Relaxed structures: amorphous SiO2/HfO2 with an oxide layer of 75% La and 25% Gd

Each slab has the added oxide between SiO2 below and HfO2 above. Learned potentials melted, quenched and relaxed it. DFT then relaxed only its middle, for up to 12 steps.

A slab (Gd2Hf24La6O108Si24), relaxed in r2SCAN:
164
Lattice="10.5 0 0 0 10.5 0 0 0 29" pbc="T T F"
O 8.869 8.301 5.135
O 10.175 5.834 5.257
O 0.759 0.532 5.393
O 0.396 3.266 5.438
O 6.502 7.397 5.383
O 6.655 10.052 5.386
O 6.299 2.237 5.522
O 8.28 4 5.537
O 0.887 8.255 5.697
Si 10.03 7.358 5.823
Si 7.415 8.677 5.78
Si 9.808 4.388 5.931
O 5.803 4.938 5.935
Si 6.811 3.659 6.128
Si 0.844 1.93 6.243
Si 6.358 0.833 6.367
Si 0.954 9.727 6.378
Si 6.037 6.415 6.578
O 2.39 1.992 6.806
O 2.43 9.941 7.047
O 4.859 0.7 7.083
O 4.779 7.23 7.22
O 7.738 0.859 7.265
O 10.222 1.77 7.443
O 9.678 7.114 7.386
O 7.6 8.695 7.422
O 10.159 9.803 7.4
Si 3.263 0.778 7.517
O 9.866 4.404 7.546
O 6.827 3.411 7.725
O 7.197 6.24 7.736
Si 9.21 0.554 7.912
Si 8.287 7.394 8.155
O 2.878 5.903 8.287
O 4.265 3.652 8.544
Si 3.914 7.117 8.563
Si 5.779 3.169 8.923
O 1.481 3.821 8.961
O 3.189 0.953 9.149
Si 10.384 4.155 9.05
Si 2.945 4.482 9.086
O 3.06 8.291 9.267
O 5.997 1.611 9.363
O 9.039 0.575 9.52
O 5.131 6.62 9.631
O 8.64 7.733 9.671
O 9.605 3.051 9.919
O 10.042 5.522 9.866
O 6.122 4.129 10.159
Si 6.04 5.666 10.599
Si 9.131 1.727 10.704
O 3.177 4.82 10.658
Si 9.046 6.502 10.667
Si 3.263 1.016 10.795
Si 2.654 8.556 10.837
Si 6.17 1.194 10.942
O 7.564 5.962 10.989
O 3.458 9.906 11.236
O 7.565 1.953 11.324
O 1.104 8.718 11.273
O 4.677 1.66 11.441
O 2.206 1.835 11.616
O 3.191 7.303 11.703
O 6.389 10.276 11.724
Si 3.535 5.733 11.934
O 9.819 1.247 12.036
O 5.21 5.761 12.019
O 9.834 6.95 11.975
Si 0.217 8.171 12.56
Gd 8.155 0.244 13.154
O 2.989 5.097 13.275
O 9.794 9.275 13.28
Gd 4.976 9.597 13.54
O 7.645 6.761 13.646
La 3.108 2.447 13.742
O 1.089 7.639 13.83
O 5.961 3.931 13.913
O 3.129 0.03 13.988
Hf 6.014 5.949 14.108
O 4.634 7.41 14.305
O 5.314 1.432 14.451
O 7.861 2.045 14.557
O 1.129 1.862 14.833
Si 6.328 2.638 14.815
O 6.886 9.588 14.768
La 1.226 10.037 14.981
La 2.638 6.573 15.215
La 8.898 7.076 15.442
La 9.832 2.813 15.617
O 3.183 4.427 15.989
O 10.079 5.028 16
O 6.731 5.862 15.965
O 9.873 9.148 16.298
O 6.238 3.125 16.384
O 2.577 8.746 16.524
La 6.611 10.189 16.925
O 8.612 1.004 17.63
Hf 6.718 4.665 17.556
O 4.622 0.736 17.695
O 1.137 3.301 17.722
O 8.498 3.58 17.754
O 1.437 5.969 17.792
O 8.509 6.105 17.841
O 1.294 0.356 17.87
Hf 2.91 4.501 17.883
O 4.792 5.48 17.983
Hf 10.133 4.705 18.142
O 5.052 8.567 18.086
Hf 3.273 9.753 18.073
Hf 9.86 9.944 18.095
O 8.014 8.922 18.41
O 3.228 2.979 19.138
O 6.397 3.216 19.144
O 10.36 8.342 19.222
Hf 1.304 1.897 19.275
Hf 8.294 2.135 19.304
Hf 4.746 7.019 19.293
Hf 4.92 1.825 19.372
Hf 8.465 7.299 19.389
Hf 1.413 7.123 19.451
O 2.964 8.323 19.46
O 10.091 3.159 19.611
O 6.632 6.318 19.741
O 3.088 0.568 19.832
O 6.647 0.742 19.804
O 10.053 0.656 19.829
O 3.054 5.795 19.834
O 10.137 5.898 19.847
O 1.34 1.81 21.456
O 4.844 1.805 21.456
O 8.348 1.809 21.46
O 1.344 7.06 21.468
O 4.846 7.056 21.465
O 8.351 7.058 21.464
O 1.347 4.533 21.664
O 4.843 4.529 21.654
O 8.349 4.532 21.659
O 1.348 9.78 21.656
O 4.849 9.778 21.65
O 8.352 9.781 21.654
Hf 3.098 0.395 21.936
Hf 6.6 0.396 21.939
Hf 10.099 0.4 21.942
Hf 6.596 5.646 21.945
Hf 3.096 5.647 21.951
Hf 10.098 5.649 21.952
Hf 1.345 3.058 23.046
Hf 4.844 3.058 23.041
Hf 8.346 3.06 23.046
Hf 4.849 8.312 23.046
Hf 8.351 8.312 23.047
Hf 1.348 8.314 23.051
O 3.094 1.764 23.407
O 6.595 1.765 23.412
O 10.096 1.767 23.417
O 3.098 7.019 23.422
O 6.601 7.016 23.417
O 10.098 7.019 23.426
O 3.098 4.206 23.479
O 6.593 4.206 23.469
O 10.095 4.209 23.478
O 3.101 9.461 23.469
O 6.599 9.458 23.467
O 10.099 9.463 23.474

A slab (Gd2Hf24La6O108Si24), relaxed in r2SCAN:
164
Lattice="10.5 0 0 0 10.5 0 0 0 29" pbc="T T F"
O 4.819 0.511 5.187
O 5.513 8.206 5.339
O 2.461 5.691 5.35
O 10.147 10.12 5.427
O 2.208 0.648 5.515
O 3.628 3.132 5.541
O 5.112 5.533 5.527
O 7.657 6.452 5.492
O 1.726 8.403 5.454
O 7.354 10.024 5.455
O 10.402 6.494 5.721
Si 5.764 9.775 5.782
Si 3.611 1.467 5.863
Si 6.106 6.777 5.931
Si 1.202 9.896 5.933
Si 3.704 4.766 5.953
Si 1.471 6.856 5.988
Si 8.765 9.824 6.271
Si 8.962 6.721 6.463
O 8.879 8.307 6.867
O 5.441 9.821 7.389
O 8.666 0.412 7.461
O 3.866 1.414 7.464
O 6.324 6.992 7.536
O 1.096 9.805 7.538
O 8.414 3.063 7.609
O 3.632 4.993 7.574
O 1.766 6.825 7.597
O 8.94 5.704 7.742
Si 5.03 0.634 8.281
O 6.371 1.542 8.331
Si 7.987 1.631 8.258
Si 3.048 6.274 8.419
Si 8.961 4.293 8.539
O 4.09 7.516 8.617
O 0.04 3.918 8.899
Si 5.665 7.301 8.944
O 1.042 1.5 9.092
Si 1.039 10.374 9.063
O 6.364 8.51 9.725
O 4.576 0.09 9.767
O 8.548 1.567 9.767
O 7.9 4.35 9.776
O 5.802 5.945 9.788
Si 0.893 2.912 9.9
O 2.415 6.027 9.86
O 10.289 9.74 9.871
O 2.226 9.834 9.996
O 2.417 3.344 10.403
O 5.247 3.548 10.431
Si 6.474 4.671 10.488
Si 3.608 9.68 10.776
O 3.666 8.069 11.15
O 10.417 2.728 11.2
Si 3.793 3.748 11.22
O 8.524 8.531 11.213
Si 6.925 8.758 11.235
Si 8.984 1.922 11.286
Si 2.836 6.642 11.307
Si 9.788 9.508 11.39
O 3.812 5.339 11.748
O 6.543 10.188 11.804
O 9.393 0.491 12.002
O 6.803 5.016 12.024
O 7.808 2.507 12.165
O 6.32 7.602 12.171
O 1.651 6.602 12.339
O 3.722 10.407 12.263
O 3.983 2.973 12.627
O 0.143 8.981 12.649
La 5.939 1.475 12.92
Si 6.814 6.313 12.99
O 8.262 6.574 13.722
Gd 0.114 7.061 13.85
Si 3.2 10.182 13.831
O 1.9 0.628 14.086
La 3.602 4.816 14.229
O 5.747 6.077 14.185
O 3.056 8.668 14.272
La 10.172 0.16 14.474
O 4.206 0.513 14.925
O 7.155 1.21 15.102
O 1.698 5.969 15.072
O 9.695 2.956 15.154
O 2.368 3.257 15.366
O 10.414 8.579 15.512
Gd 7.296 6.519 15.83
Hf 2.548 1.503 16.019
Hf 8.032 2.678 16.055
O 7.011 4.359 16.094
La 3.318 7.432 16.206
O 0.809 0.66 16.394
La 0.515 4.397 16.525
O 4.426 5.153 16.518
O 9.502 6.305 16.485
O 5.61 8.045 16.495
La 5.755 0.357 17
Hf 0.109 7.775 17.418
O 3.84 1.652 17.635
O 9.032 1.836 17.616
O 2.049 8.876 17.596
O 6.592 2.504 17.811
Hf 5.678 4.358 17.812
O 1.517 6.215 17.813
O 1.484 2.564 17.906
O 7.327 9.333 17.936
O 6.765 6.07 18.107
O 10.058 9.578 18.207
Hf 0.232 0.945 18.316
Hf 5.833 7.988 18.49
O 4.674 9.646 18.791
O 9.222 4.169 18.917
O 4.028 7.168 18.865
O 4.05 4.199 19.065
O 9.393 7.388 19.067
Hf 2.888 2.56 19.317
Hf 8.037 2.374 19.427
Hf 2.624 5.843 19.443
Hf 2.846 9.201 19.365
Hf 8.293 5.774 19.495
Hf 8.488 9.508 19.526
O 1.923 0.589 19.715
O 7.016 0.637 19.929
O 9.508 0.87 19.893
O 6.867 4.121 19.934
O 1.691 4.103 19.977
O 1.725 7.627 20.018
O 7.059 7.749 20.049
O 2.919 2.389 21.566
O 8.172 2.389 21.584
O 2.915 5.887 21.565
O 8.167 5.892 21.583
O 2.921 9.402 21.567
O 8.176 9.399 21.584
O 0.39 2.389 21.77
O 5.646 2.391 21.776
O 0.387 5.888 21.766
O 5.641 5.893 21.77
O 0.393 9.39 21.771
O 5.647 9.394 21.775
Hf 1.503 4.139 22.049
Hf 1.502 7.639 22.048
Hf 1.507 0.641 22.052
Hf 6.761 0.642 22.069
Hf 6.757 4.141 22.066
Hf 6.756 7.642 22.067
Hf 4.166 2.39 23.156
Hf 9.424 2.386 23.166
Hf 4.165 5.89 23.154
Hf 9.421 5.887 23.165
Hf 4.169 9.394 23.154
Hf 9.426 9.389 23.167
O 2.876 0.645 23.527
O 8.13 0.641 23.545
O 2.872 4.142 23.523
O 8.126 4.14 23.54
O 2.873 7.643 23.517
O 8.127 7.641 23.54
O 0.073 0.638 23.587
O 5.316 0.641 23.588
O 0.069 4.138 23.584
O 5.312 4.144 23.584
O 0.069 7.635 23.582
O 5.311 7.641 23.585

A slab (Gd2Hf24La6O108Si24), relaxed in r2SCAN:
164
Lattice="10.5 0 0 0 10.5 0 0 0 29" pbc="T T F"
O 3.032 5.545 5.013
O 1.016 7.548 5.047
O 3.666 2.724 5.089
O 10.329 9.98 5.238
O 8.821 7.913 5.314
O 6.169 8.656 5.438
O 4.324 0.111 5.474
O 1.853 0.997 5.621
O 9.912 2.078 5.734
O 6.963 6.157 5.678
Si 2.386 6.914 5.695
O 3.54 8.05 5.675
Si 10.304 8.427 5.716
Si 3.625 4.202 5.779
Si 3.38 1.358 5.941
Si 7.364 7.682 5.981
Si 4.714 9.126 6.019
Si 0.332 0.782 6.056
O 5.187 4.408 6.146
O 7.902 3.769 6.166
O 10.488 4.592 6.458
Si 6.7 4.818 6.524
Si 9.413 3.357 6.601
O 2.556 3.998 7.003
O 1.871 6.428 7.178
O 10.494 8.426 7.346
Si 1.29 4.928 7.414
O 3.558 1.579 7.548
O 7.48 7.823 7.581
O 4.841 9.188 7.62
O 0.295 0.471 7.66
O 6.757 5.049 8.135
O 9.469 2.91 8.162
Si 10.331 9.633 8.435
O 8.747 9.889 8.582
O 4.723 3.605 8.762
O 0.975 4.365 8.924
Si 4.112 2.065 8.973
Si 7.922 8.559 8.957
Si 5.113 9.64 9.131
O 5.091 0.767 9.383
Si 5.733 4.754 9.372
Si 10.23 3.415 9.469
O 6.606 9.216 9.633
O 0.477 9.205 9.847
O 4.871 6.062 9.944
O 8.845 7.692 9.987
O 2.968 2.074 10.109
O 4.215 8.73 10.122
O 0.191 2.084 10.215
O 0.867 6.613 10.226
O 6.564 4.058 10.541
O 9.421 4.29 10.555
Si 10.412 7.823 10.576
Si 4.705 7.397 11.016
La 2.257 5.231 11.323
O 8.936 0.517 11.618
Si 10.228 1.421 11.656
Si 2.641 1.671 11.694
O 6.019 7.76 11.844
O 3.39 7.117 11.935
O 1.24 0.806 12.005
La 6.606 0.066 12.068
Si 6.434 3.924 12.169
Si 9.363 4.208 12.198
O 10.478 7.985 12.22
O 3.785 0.767 12.351
O 2.534 3.138 12.394
O 6.317 2.363 12.605
O 9.933 2.749 12.615
O 7.873 4.515 12.717
O 5.158 4.718 12.714
O 10.38 5.384 12.689
La 2.426 9.157 13.435
Si 10.206 6.878 13.453
O 7.492 9.748 13.867
O 4.727 9.289 13.956
La 4.328 2.851 14.133
O 8.797 7.077 14.131
La 6.559 7.513 14.126
O 1.022 6.878 14.413
O 0.537 10.098 14.664
O 3.198 1.159 15.342
O 2.732 4.263 15.542
La 8.392 0.388 15.591
O 5.35 4.575 15.648
O 5.968 1.373 15.706
Hf 4.748 10.223 15.706
O 10.113 4.427 15.852
O 2.872 9.248 15.876
Hf 1.493 0.39 16.093
Hf 1.151 5.562 16.096
O 6.285 8.819 16.165
Si 3.959 4.969 16.397
O 0.069 1.717 16.454
O 3.274 6.424 16.574
O 8.164 1.889 17.511
Gd 6.345 3.204 17.46
Hf 9.876 3.285 17.533
O 0.704 7.08 17.508
O 8.165 4.455 17.82
O 8.318 9.786 17.826
O 4.655 9.923 17.836
O 1.062 4.421 17.889
O 4.32 4.355 17.883
Gd 2.904 8.263 17.922
O 0.96 9.807 17.866
Hf 6.406 8.585 18.151
O 7.966 7.292 18.351
Hf 9.81 8.308 18.447
O 5.097 7.215 18.594
O 2.79 1.497 18.911
O 6.162 1.676 19.175
O 10.005 1.693 19.248
Hf 8.141 0.744 19.265
Hf 1.142 0.54 19.514
Hf 4.457 0.572 19.486
Hf 1.09 5.595 19.506
Hf 4.347 5.553 19.52
Hf 8.204 5.574 19.467
O 2.684 6.788 19.506
O 9.946 6.887 19.791
O 9.791 4.367 19.916
O 6.318 4.738 19.852
O 6.419 9.693 19.868
O 9.843 9.677 19.948
O 2.835 9.681 19.964
O 2.751 4.381 20.056
O 1.061 0.365 21.583
O 4.569 0.367 21.578
O 8.072 0.361 21.587
O 1.058 5.613 21.583
O 4.567 5.612 21.579
O 8.063 5.612 21.583
O 1.062 3.088 21.771
O 4.565 3.091 21.772
O 8.062 3.084 21.772
O 1.066 8.34 21.774
O 4.57 8.342 21.762
O 8.072 8.337 21.774
Hf 2.812 4.208 22.064
Hf 6.316 4.209 22.066
Hf 9.811 4.207 22.064
Hf 2.819 9.46 22.061
Hf 6.322 9.46 22.061
Hf 9.819 9.46 22.072
Hf 1.064 1.624 23.163
Hf 4.566 1.625 23.161
Hf 8.064 1.623 23.167
Hf 1.063 6.874 23.163
Hf 4.566 6.877 23.156
Hf 8.065 6.872 23.165
O 2.82 0.336 23.528
O 6.316 0.336 23.53
O 9.819 0.335 23.544
O 2.814 5.588 23.529
O 6.316 5.586 23.535
O 9.813 5.583 23.535
O 2.813 2.776 23.591
O 6.314 2.777 23.596
O 9.813 2.775 23.592
O 2.819 8.027 23.586
O 6.314 8.028 23.586
O 9.816 8.025 23.599

A slab (Gd2Hf24La6O108Si24), relaxed in r2SCAN:
164
Lattice="10.5 0 0 0 10.5 0 0 0 30" pbc="T T F"
O 9.397 2.346 5.496
O 0.727 4.237 5.529
O 8.346 4.826 5.503
Si 9.644 3.925 5.897
O 1.41 1.772 5.965
O 10.32 10.194 5.987
O 6.551 6.678 6.109
O 3.377 3.662 6.173
Si 10.37 1.303 6.282
Si 1.814 3.294 6.376
O 2.364 9.515 6.49
Si 7.235 5.285 6.619
O 4.699 8.564 6.715
O 6.019 4.172 6.764
Si 0.819 9.331 6.941
O 4.219 6.012 7.034
Si 5.361 7.169 7.101
Si 4.443 4.417 7.157
O 0.429 7.787 7.27
O 9.6 4.135 7.484
Si 3.451 9.07 7.619
O 9.992 1.498 7.863
O 1.483 3.366 7.974
O 7.773 5.666 8.129
O 0.869 9.965 8.441
O 2.749 7.837 8.456
Si 0.24 4.218 8.603
Si 1.226 7.245 8.618
O 5.928 7.349 8.629
O 4.053 10.207 8.622
O 4.112 3.984 8.682
O 0.948 5.666 8.714
Si 10.428 0.563 9.117
Si 7.122 6.496 9.364
O 6.354 0.43 9.5
O 8.974 0.334 9.764
Si 4.797 0.251 9.915
O 10.32 3.609 10.025
O 0.616 7.83 10.018
Si 3.853 3.252 10.113
O 7.87 7.729 10.144
O 0.874 1.268 10.23
O 4.108 1.667 10.152
Si 7.601 0.873 10.419
O 6.873 5.263 10.383
O 2.369 3.487 10.67
O 7.374 2.463 10.764
Si 0.927 2.757 10.915
O 4.955 3.811 11.166
Si 6.582 3.883 11.222
O 4.735 9.821 11.26
Si 0.172 7.408 11.536
Si 7.933 8.626 11.504
O 10.106 5.946 11.664
O 7.616 10.284 11.673
O 9.455 8.474 12.028
O 0.539 2.74 12.449
O 6.618 8.175 12.392
O 1.491 7.688 12.473
Si 5.184 8.976 12.574
O 6.983 4.167 12.729
O 4.132 7.764 12.834
La 9.428 4.475 13.289
Si 2.667 7.514 13.551
O 5.231 9.851 13.953
Gd 5.546 5.21 14.155
O 2.949 5.979 14.151
O 3.746 1.607 14.466
O 6.523 1.575 14.478
La 8.339 10.498 14.479
La 1.066 1.537 14.634
O 0.344 5.949 14.649
O 9.359 2.594 14.693
O 7.68 5.567 14.666
Si 5.122 0.847 14.775
O 2.485 8.449 14.849
O 0.002 10.029 14.767
Si 1.746 5.43 15.243
O 8.267 8.236 15.152
O 1.989 3.852 15.361
O 5.394 3.908 15.748
Si 7.614 6.847 15.682
O 5.96 6.971 15.827
La 0.068 8.094 16.096
La 7.573 2.983 16.23
O 5.095 0.414 16.38
La 4.234 8.56 16.427
Gd 3.605 2.829 16.498
O 8.518 0.781 16.619
O 1.966 6.243 16.637
O 1.985 1.163 16.703
O 8.69 6.416 16.822
O 0.095 9.804 18.198
O 3.604 4.572 18.312
O 7.098 4.586 18.335
O 3.602 9.808 18.331
O 6.952 1.924 18.39
O 0.061 4.667 18.432
O 3.824 7.178 18.37
O 0.007 1.838 18.534
O 3.704 1.882 18.524
O 0.14 7.168 18.459
O 7.001 9.858 18.45
Hf 8.816 0.528 18.574
Hf 1.734 0.618 18.602
O 6.975 7.076 18.638
Hf 1.793 5.775 18.684
Hf 5.352 0.526 18.779
Hf 8.823 5.849 18.781
Hf 5.376 5.783 18.853
Hf 0.05 3.223 19.96
Hf 3.568 3.223 20.01
Hf 7.094 3.181 19.976
Hf 0.096 8.508 19.956
Hf 3.565 8.456 19.982
Hf 7.081 8.507 19.999
O 1.842 4.319 20.143
O 1.823 9.579 20.1
O 8.87 9.564 20.082
O 5.335 4.321 20.217
O 8.803 4.322 20.193
O 5.281 9.571 20.225
O 1.913 7.025 20.345
O 1.854 1.813 20.358
O 5.37 1.773 20.432
O 8.73 1.789 20.36
O 8.87 7.067 20.419
O 5.252 7.01 20.477
O 0.072 2.941 22.067
O 3.578 2.937 22.065
O 7.078 2.938 22.066
O 0.071 8.192 22.079
O 3.577 8.188 22.077
O 7.079 8.191 22.078
O 0.079 0.412 22.266
O 3.579 0.41 22.262
O 7.08 0.41 22.266
O 0.08 5.665 22.273
O 3.58 5.663 22.269
O 7.082 5.664 22.27
Hf 1.829 1.526 22.548
Hf 5.331 1.525 22.548
Hf 8.829 1.528 22.551
Hf 1.83 6.778 22.562
Hf 5.332 6.777 22.562
Hf 8.829 6.781 22.566
Hf 0.08 4.189 23.654
Hf 3.58 4.188 23.651
Hf 7.081 4.188 23.654
Hf 0.079 9.445 23.661
Hf 3.58 9.444 23.657
Hf 7.08 9.443 23.66
O 1.829 2.895 24.019
O 5.33 2.894 24.02
O 8.828 2.896 24.026
O 1.827 8.149 24.032
O 5.329 8.148 24.034
O 8.827 8.149 24.04
O 1.831 0.091 24.079
O 5.328 0.09 24.08
O 8.83 0.092 24.082
O 1.833 5.336 24.085
O 5.33 5.335 24.084
O 8.831 5.337 24.086

A slab (Gd2Hf24La6O108Si24), relaxed in r2SCAN:
164
Lattice="10.5 0 0 0 10.5 0 0 0 30" pbc="T T F"
O 9.19 0.723 5.443
O 6.332 1.3 5.423
O 3.861 0.31 5.586
O 1.359 10.039 5.669
O 3.289 8.157 5.85
O 3.444 5.372 6.002
Si 7.74 1.018 6.197
Si 2.856 9.693 6.232
Si 10.483 0.13 6.314
Si 4.929 1.329 6.276
O 4.402 2.863 6.356
Si 3.821 6.833 6.629
O 5.456 6.79 6.646
O 7.414 4.981 6.916
O 1.947 3.514 7.002
Si 3.469 4.04 6.952
O 8.003 7.577 7.012
O 7.447 10.14 6.979
O 9.841 3.925 7.15
O 0.426 1.409 7.185
O 7.867 2.301 7.184
O 9.927 9.384 7.188
Si 6.879 6.454 7.34
Si 0.567 2.962 7.576
Si 8.284 3.799 7.611
Si 8.409 9.022 7.617
O 5.157 0.792 7.81
O 3.045 9.826 7.862
O 3.082 6.84 8.107
O 3.98 4.497 8.457
O 5.314 8.679 8.63
Si 4.472 10.071 8.636
O 6.716 6.516 8.96
O 0.556 2.949 9.194
O 8.104 3.951 9.203
O 8.279 9.181 9.209
Si 3.391 5.796 9.314
Si 5.713 7.52 9.737
Si 9.599 3.398 10.006
O 4.26 0.005 10.164
O 2.094 5.531 10.243
O 4.463 6.611 10.247
Si 8.025 8.804 10.735
O 9.18 2.079 10.839
O 6.516 8.223 10.95
O 10.215 4.507 11.018
O 9.128 7.714 11.144
O 2.018 0.696 11.414
Si 3.652 0.649 11.547
Si 1.133 5.199 11.535
O 8.326 10.122 11.565
O 4.349 2.141 11.775
Si 8.368 1.179 11.948
O 6.848 1.618 12.036
O 6.309 4.163 12.217
O 0.573 6.588 12.221
Si 5.72 2.648 12.539
O 1.858 4.282 12.614
Si 9.513 7.115 12.605
Gd 1.726 8.972 12.564
O 3.814 10.108 12.788
La 0.992 2.107 13.016
O 8.323 6.085 12.991
O 9.249 1.25 13.278
Si 7.194 4.93 13.431
O 9.843 8.28 13.671
O 1.173 10.389 14.011
O 5.474 2.544 14.139
O 8.163 3.824 14.104
O 2.721 8.111 14.23
O 2.66 2.031 14.533
O 6.054 5.435 14.454
La 3.631 4.003 14.934
Gd 9.682 10.28 14.91
O 7.374 0.12 15.182
La 3.286 10.42 15.209
O 0.907 6.41 15.416
O 7.292 7.745 15.368
Si 2.267 7.254 15.544
La 7.31 2.631 15.728
O 10.085 1.87 15.814
O 3.49 6.23 15.833
Si 7.163 9.238 16.001
La 9.414 6.666 16.305
La 5.682 6.456 16.522
O 5.364 3.851 16.7
O 2.089 8.463 16.661
O 5.659 9.221 16.675
Si 0.828 2.017 16.836
O 1.755 3.368 16.791
O 8.701 9.182 16.758
O 1.677 0.639 16.954
O 8.216 4.786 17.119
O 4.175 7.58 18.349
O 0.07 2.395 18.361
O 10.354 7.7 18.37
O 7.166 2.706 18.513
O 0.202 5.007 18.5
O 7.167 7.724 18.467
Hf 1.777 9.312 18.478
O 3.65 10.164 18.532
O 3.595 2.451 18.61
O 3.596 4.987 18.557
O 10.496 10.24 18.617
O 7.138 10.377 18.569
Hf 5.208 3.662 18.672
Hf 8.979 3.898 18.728
Hf 1.939 3.906 18.834
Hf 5.401 9.184 18.788
Hf 8.814 9.2 18.87
O 5.733 5.373 19.654
Hf 3.672 6.539 19.92
O 8.759 5.416 20.006
Hf 0.175 6.513 19.956
Hf 3.609 1.121 20.081
Hf 0.091 1.189 20.097
Hf 7.121 1.296 20.055
Hf 7.16 6.643 20.128
O 1.944 7.928 20.115
O 1.839 0.144 20.212
O 5.387 0.132 20.301
O 1.896 5.445 20.274
O 8.83 0.159 20.384
O 5.401 2.65 20.502
O 1.77 2.686 20.476
O 8.94 2.691 20.464
O 5.414 7.895 20.533
O 8.895 7.93 20.526
O 0.135 1.541 22.141
O 3.631 1.542 22.143
O 7.134 1.542 22.142
O 0.135 6.792 22.145
O 3.632 6.792 22.146
O 7.131 6.793 22.146
O 0.132 4.063 22.334
O 3.633 4.064 22.339
O 7.133 4.064 22.337
O 0.133 9.313 22.337
O 3.636 9.316 22.335
O 7.132 9.313 22.34
Hf 1.882 2.946 22.627
Hf 5.383 2.947 22.627
Hf 8.883 2.946 22.626
Hf 1.884 8.196 22.63
Hf 5.382 8.195 22.632
Hf 8.883 8.196 22.631
Hf 0.134 0.281 23.723
Hf 3.634 0.281 23.724
Hf 7.134 0.279 23.725
Hf 0.133 5.529 23.724
Hf 3.632 5.53 23.728
Hf 7.133 5.53 23.726
O 1.882 1.57 24.099
O 5.384 1.564 24.094
O 8.883 1.566 24.095
O 1.883 6.82 24.102
O 5.38 6.815 24.102
O 8.883 6.817 24.1
O 1.88 4.378 24.153
O 5.384 4.375 24.156
O 8.883 4.376 24.154
O 1.884 9.63 24.152
O 5.382 9.624 24.161
O 8.884 9.626 24.157

A slab (Gd2Hf24La6O108Si24), relaxed in r2SCAN:
164
Lattice="10.5 0 0 0 10.5 0 0 0 29" pbc="T T F"
O 3.067 4.83 5.024
O 5.625 4.54 5.144
O 4.667 7.1 5.093
O 2.52 8.545 5.22
O 5.421 1.825 5.405
O 1.335 2.779 5.434
Si 4.436 5.567 5.538
O 4.965 9.688 5.537
O 0.708 10.421 5.477
O 0.04 7.7 5.554
O 9.241 5.176 5.665
Si 4.02 8.399 5.829
O 3.071 0.876 5.926
O 7.597 3.036 5.903
Si 1.106 8.886 5.937
Si 1.522 1.25 6.04
Si 5.995 3.208 6.009
Si 2.011 4.146 6.066
Si 4.64 0.647 6.171
Si 10.241 6.297 6.332
O 1.077 5.396 6.52
Si 8.636 4.002 6.634
O 4.352 5.691 7.159
O 9.753 3.099 7.375
O 2.792 3.655 7.42
O 5.402 3.393 7.534
O 3.855 8.33 7.458
O 1.115 1.322 7.585
O 1.316 8.785 7.564
O 5.012 0.699 7.755
O 7.817 4.798 7.79
O 9.558 6.74 7.752
Si 4.153 4.334 8.018
Si 10.461 2.067 8.393
Si 2.661 8.774 8.481
Si 8.626 5.834 8.72
O 2.948 10.189 9.148
Si 4.185 0.733 9.155
O 9.614 1.186 9.413
O 0.884 3.084 9.351
O 3.374 2.092 9.486
O 4.275 4.655 9.553
O 9.555 4.932 9.746
O 2.454 7.689 9.676
O 7.669 6.653 9.765
Si 2.067 2.59 10.309
O 5.035 0.422 10.478
O 4.707 8.331 10.688
Si 10.038 1.373 10.999
O 7.117 9.533 10.969
O 1.232 1.394 11.13
Si 4.081 4.534 11.143
Si 3.31 7.575 11.066
Si 9.642 4.473 11.322
Si 5.546 9.587 11.323
O 2.725 3.59 11.396
Si 7.76 6.716 11.421
O 9.469 2.808 11.497
O 3.488 6.018 11.53
O 9.572 0 11.661
O 8.892 7.873 11.79
O 8.294 5.212 11.949
O 5.284 4.021 12.006
Si 8.379 9.413 12.005
O 0.403 4.98 12.139
O 6.457 6.86 12.328
O 2.595 8.231 12.359
La 2.76 0.05 12.724
O 5.031 9.808 12.835
O 7.87 9.785 13.448
Gd 6.409 4.979 13.629
La 2.025 5.441 13.703
O 0.851 0.721 14.052
O 3.129 1.974 14.34
O 4.309 5.672 14.28
O 7.796 3.404 14.658
La 4.621 7.838 14.701
La 7.838 0.943 14.905
Si 1.526 1.93 14.902
O 0.91 3.426 14.938
O 3.26 9.774 14.959
O 6.778 6.941 15.278
O 2.023 7.144 15.322
O 8.972 8.756 15.627
La 0.738 9.16 15.8
Hf 3.922 0.856 15.917
Gd 9.401 3.792 16.038
Si 8.151 7.427 15.991
O 5.858 0.851 16.127
O 9.184 6.149 16.094
O 1.931 1.233 16.349
O 9.54 1.478 16.251
O 4.523 7.582 17.488
La 2.431 6.251 17.59
O 7.7 7.573 17.643
O 4.086 2.151 17.809
O 0.317 4.856 17.816
O 0.433 7.613 17.782
O 3.855 10.221 17.758
O 7.638 2.355 17.877
O 4.434 4.93 17.872
O 7.667 5.046 17.989
O 0.607 10.21 17.997
O 7.672 10.337 18.005
Hf 6.01 1.141 18.228
O 0.613 2.252 18.196
Hf 5.937 6.263 18.232
Hf 9.378 1.129 18.291
Hf 9.417 6.294 18.274
Hf 2.268 1.116 18.448
Hf 4.164 8.886 19.29
Hf 4.128 3.69 19.445
O 2.469 7.839 19.37
Hf 0.645 3.73 19.525
Hf 7.619 3.681 19.497
Hf 0.644 8.838 19.473
Hf 7.667 8.956 19.462
O 5.944 7.776 19.594
O 5.864 2.571 19.661
O 9.316 7.764 19.703
O 2.461 2.547 19.809
O 9.3 2.568 19.755
O 2.365 5.012 19.813
O 5.811 10.315 19.805
O 5.895 5.102 19.937
O 9.408 5.082 19.95
O 2.363 10.27 19.948
O 9.391 10.283 19.927
O 0.631 3.902 21.569
O 4.128 3.9 21.57
O 7.628 3.901 21.568
O 0.63 9.152 21.567
O 4.128 9.15 21.568
O 7.63 9.151 21.565
O 0.631 1.179 21.761
O 4.13 1.178 21.762
O 7.63 1.178 21.761
O 0.631 6.429 21.762
O 4.13 6.427 21.765
O 7.631 6.428 21.761
Hf 9.38 0.066 22.05
Hf 2.38 0.065 22.052
Hf 5.879 0.065 22.051
Hf 2.379 5.314 22.054
Hf 5.88 5.314 22.053
Hf 9.381 5.315 22.052
Hf 7.631 7.901 23.149
Hf 4.13 2.65 23.153
Hf 7.63 2.65 23.152
Hf 0.631 2.65 23.151
Hf 0.63 7.902 23.152
Hf 4.131 7.901 23.152
O 2.377 3.945 23.528
O 5.88 3.946 23.527
O 9.38 3.944 23.525
O 2.378 9.196 23.525
O 5.881 9.196 23.524
O 9.378 9.195 23.522
O 2.381 1.503 23.576
O 5.88 1.505 23.576
O 9.38 1.503 23.575
O 2.38 6.754 23.577
O 5.882 6.756 23.575
O 9.38 6.754 23.577
